Relaxed structures from a DFT study of a free-standing (110) film of 4 cation layers cut from tetragonal (P42/nmc) ZrO2; indexed on a 3.6 × 3.6 × 5.2 Å cell, with 2 × (O replaced by 2 F) on each face per 26 Å² cell

They can include metastable forms, forms that only their symmetry keeps from distorting, and reference structures, such as a clean host or a free molecule. Many lattices were held, and may come from another functional. Learned potentials proposed many of the starting structures, and made any amorphous part.

A film (8 F, 12 O and 8 Zr atoms), relaxed in r2SCAN+rVV10:
28
Lattice="5.0837 0 0 0 5.2038 0 0 0 24.2" pbc="T T F"
F 1.627 3.595 7.005
F 4.168 4.191 7.005
F 1.244 1.121 7.378
F 3.786 1.462 7.378
Zr 0.138 2.753 8.194
Zr 2.68 5.034 8.194
O 3.463 3.339 9.243
O 0.921 4.449 9.243
O 3.37 0.695 9.894
O 0.828 1.891 9.894
Zr 0.11 0.128 10.9
Zr 2.652 2.458 10.901
O 1.362 3.784 11.933
O 3.904 4.007 11.934
O 1.363 1.182 12.268
O 3.905 1.405 12.268
Zr 0.11 2.73 13.301
Zr 2.652 5.061 13.301
O 3.37 3.298 14.308
O 0.828 4.492 14.308
O 3.464 0.738 14.958
O 0.922 1.847 14.958
Zr 0.138 0.151 16.007
Zr 2.68 2.433 16.007
F 1.243 3.722 16.826
F 3.785 4.066 16.826
F 1.627 0.993 17.195
F 4.169 1.591 17.195

A film (8 F, 12 O and 8 Zr atoms), relaxed in r2SCAN+rVV10:
28
Lattice="5.0837 0 0 0 5.2038 0 0 0 24.5" pbc="T T F"
F 3.547 0.596 7.009
F 4.075 3.197 7.008
F 1.073 0.099 7.537
F 1.465 2.702 7.536
Zr 4.881 1.652 8.241
Zr 2.742 4.254 8.241
O 4.082 0.054 9.379
O 3.541 2.656 9.378
O 0.936 1.58 9.965
O 1.605 4.183 9.966
Zr 2.349 2.528 11.076
Zr 0.191 5.13 11.076
O 3.794 1.287 12.026
O 3.831 3.889 12.026
O 1.289 1.132 12.474
O 1.252 3.734 12.474
Zr 4.891 2.493 13.424
Zr 2.734 5.095 13.424
O 4.146 0.839 14.535
O 3.478 3.441 14.534
O 1.001 2.365 15.121
O 1.541 4.967 15.122
Zr 0.202 0.767 16.259
Zr 2.34 3.369 16.259
F 4.009 2.32 16.964
F 3.617 4.922 16.964
F 1.536 1.824 17.491
F 1.007 4.426 17.492
